Relaxed structures: CdZnGeSe4

Biaxial strain was applied to CdZnGeSe4 in the (001) plane. Positive strain is tensile. Indices refer to the conventional cell of the ordered crystal (I-4). The atoms and the rest of the lattice relaxed, so that the only stress is the imposed one.

CdZnGeSe4 (I-4), relaxed in HSE06 (VASP):
{"group": "I-4", "cell": {"a": 5.545, "c": 11.839}, "sites": [["Cd", "2a", 0, 0, 0], ["Ge", "2c", 0, 0.5, 0.25], ["Se", "8g", 0.2129, 0.2336, 0.3715], ["Zn", "2d", 0, 0.5, 0.75]]}

CdZnGeSe4 (I-4), relaxed in PBEsol (Quantum ESPRESSO):
{"group": "I-4", "cell": {"a": 5.49, "c": 11.469}, "sites": [["Cd", "2a", 0, 0, 0], ["Ge", "2c", 0, 0.5, 0.25], ["Se", "8g", 0.2085, 0.2234, 0.3761], ["Zn", "2d", 0, 0.5, 0.75]]}

CdZnGeSe4 (I-4), relaxed in LDA (VASP):
{"group": "I-4", "cell": {"a": 5.448, "c": 11.287}, "sites": [["Cd", "2a", 0, 0, 0], ["Ge", "2c", 0, 0.5, 0.25], ["Se", "8g", 0.2085, 0.2203, 0.3777], ["Zn", "2d", 0, 0.5, 0.75]]}

CdZnGeSe4 (I-4), -1.5% biaxial strain in the (001) plane, relaxed in HSE06 (VASP):
{"group": "I-4", "cell": {"a": 5.462, "c": 12.021}, "sites": [["Cd", "2a", 0, 0, 0], ["Ge", "2c", 0, 0.5, 0.25], ["Se", "8g", 0.2127, 0.232, 0.3711], ["Zn", "2d", 0, 0.5, 0.75]]}

CdZnGeSe4 (I-4), -1.5% biaxial strain in the (001) plane, relaxed in PBEsol (Quantum ESPRESSO):
{"group": "I-4", "cell": {"a": 5.408, "c": 11.67}, "sites": [["Cd", "2a", 0, 0, 0], ["Ge", "2c", 0, 0.5, 0.25], ["Se", "8g", 0.2085, 0.2222, 0.3754], ["Zn", "2d", 0, 0.5, 0.75]]}

CdZnGeSe4 (I-4), -1.5% biaxial strain in the (001) plane, relaxed in r2SCAN (VASP):
{"group": "I-4", "cell": {"a": 5.452, "c": 11.946}, "sites": [["Cd", "2a", 0, 0, 0], ["Ge", "2c", 0, 0.5, 0.25], ["Se", "8g", 0.2129, 0.2293, 0.3718], ["Zn", "2d", 0, 0.5, 0.75]]}

CdZnGeSe4 (I-4), -3% biaxial strain in the (001) plane, relaxed in HSE06 (VASP):
{"group": "I-4", "cell": {"a": 5.379, "c": 12.205}, "sites": [["Cd", "2a", 0, 0, 0], ["Ge", "2c", 0, 0.5, 0.25], ["Se", "8g", 0.2127, 0.2307, 0.3707], ["Zn", "2d", 0, 0.5, 0.75]]}

CdZnGeSe4 (I-4), -3% biaxial strain in the (001) plane, relaxed in PBEsol (Quantum ESPRESSO):
{"group": "I-4", "cell": {"a": 5.326, "c": 11.876}, "sites": [["Cd", "2a", 0, 0, 0], ["Ge", "2c", 0, 0.5, 0.25], ["Se", "8g", 0.2087, 0.2212, 0.3748], ["Zn", "2d", 0, 0.5, 0.75]]}

CdZnGeSe4 (I-4), -3% biaxial strain in the (001) plane, relaxed in r2SCAN (VASP):
{"group": "I-4", "cell": {"a": 5.369, "c": 12.145}, "sites": [["Cd", "2a", 0, 0, 0], ["Ge", "2c", 0, 0.5, 0.25], ["Se", "8g", 0.2131, 0.2282, 0.3713], ["Zn", "2d", 0, 0.5, 0.75]]}

CdZnGeSe4 (I-4), -4.5% biaxial strain in the (001) plane, relaxed in HSE06 (VASP):
{"group": "I-4", "cell": {"a": 5.296, "c": 12.394}, "sites": [["Cd", "2a", 0, 0, 0], ["Ge", "2c", 0, 0.5, 0.25], ["Se", "8g", 0.213, 0.2297, 0.3703], ["Zn", "2d", 0, 0.5, 0.75]]}

CdZnGeSe4 (I-4), -4.5% biaxial strain in the (001) plane, relaxed in PBEsol (Quantum ESPRESSO):
{"group": "I-4", "cell": {"a": 5.243, "c": 12.089}, "sites": [["Cd", "2a", 0, 0, 0], ["Ge", "2c", 0, 0.5, 0.25], ["Se", "8g", 0.2092, 0.2205, 0.3741], ["Zn", "2d", 0, 0.5, 0.75]]}

CdZnGeSe4 (I-4), -4.5% biaxial strain in the (001) plane, relaxed in r2SCAN (VASP):
{"group": "I-4", "cell": {"a": 5.286, "c": 12.345}, "sites": [["Cd", "2a", 0, 0, 0], ["Ge", "2c", 0, 0.5, 0.25], ["Se", "8g", 0.2136, 0.2274, 0.3708], ["Zn", "2d", 0, 0.5, 0.75]]}

CdZnGeSe4 (I-4), -4.5% biaxial strain in the (001) plane, relaxed in LDA (VASP):
{"group": "I-4", "cell": {"a": 5.203, "c": 11.921}, "sites": [["Cd", "2a", 0, 0, 0], ["Ge", "2c", 0, 0.5, 0.25], ["Se", "8g", 0.2093, 0.2177, 0.3755], ["Zn", "2d", 0, 0.5, 0.75]]}

CdZnGeSe4 (I-4), -4.5% biaxial strain in the (001) plane, other dimensions held, relaxed in HSE06 (VASP):
{"group": "I-4", "cell": {"a": 5.296, "c": 11.839}, "sites": [["Cd", "2a", 0, 0, 0], ["Ge", "2c", 0, 0.5, 0.25], ["Se", "8g", 0.2076, 0.2243, 0.3741], ["Zn", "2d", 0, 0.5, 0.75]]}

CdZnGeSe4 (I-4), -4.5% biaxial strain in the (001) plane, other dimensions held, relaxed in PBEsol (Quantum ESPRESSO):
{"group": "I-4", "cell": {"a": 5.243, "c": 11.469}, "sites": [["Cd", "2a", 0, 0, 0], ["Ge", "2c", 0, 0.5, 0.25], ["Se", "8g", 0.2034, 0.2149, 0.3785], ["Zn", "2d", 0, 0.5, 0.75]]}

CdZnGeSe4 (I-4), -4.5% biaxial strain in the (001) plane, other dimensions held, relaxed in r2SCAN (VASP):
{"group": "I-4", "cell": {"a": 5.286, "c": 11.756}, "sites": [["Cd", "2a", 0, 0, 0], ["Ge", "2c", 0, 0.5, 0.25], ["Se", "8g", 0.2081, 0.222, 0.3747], ["Zn", "2d", 0, 0.5, 0.75]]}
